Relaxed crystal structures

La2NiAlO6 (C2/m), relaxed in r2SCAN+U:
{"group": "C2/m", "cell": {"a": 9.422, "b": 5.333, "c": 5.379, "beta": 123.86}, "sites": [["La", "4i", 0.2518, 0, 0.7555], ["Ni", "2a", 0, 0, 0], ["Al", "2d", 0, 0.5, 0.5], ["O", "4i", 0.2648, 0, 0.3198], ["O", "8j", 0.0309, 0.2493, 0.7825]]}

Na2CuNiO4 (P2/m), relaxed in r2SCAN+U:
{"group": "P2/m", "cell": {"a": 5.765, "b": 2.785, "c": 5.739, "beta": 115.29}, "sites": [["Ni", "1a", 0, 0, 0], ["Cu", "1e", 0.5, 0.5, 0], ["Na", "1f", 0, 0.5, 0.5], ["Na", "1g", 0.5, 0, 0.5], ["O", "2m", 0.2912, 0, 0.8154], ["O", "2n", 0.8125, 0.5, 0.7793]]}

Na2CuNiO4 (C2/m), relaxed in r2SCAN+U:
{"group": "C2/m", "cell": {"a": 5.695, "b": 2.778, "c": 11.587, "beta": 115.35}, "sites": [["Ni", "2a", 0, 0, 0], ["Cu", "2c", 0, 0, 0.5], ["Na", "4i", 0.5267, 0, 0.2463], ["O", "4i", 0.2815, 0, 0.9021], ["O", "4i", 0.3416, 0, 0.3896]]}

NaNiO2 (Pmmn), relaxed in r2SCAN:
{"group": "Pmmn", "origin": 2, "cell": {"a": 2.801, "b": 4.487, "c": 6.247}, "sites": [["Ni", "2a", 0.25, 0.25, 0.6194], ["Na", "2a", 0.25, 0.25, 0.1212], ["O", "2b", 0.25, 0.75, 0.1805], ["O", "2b", 0.25, 0.75, 0.5824]]}
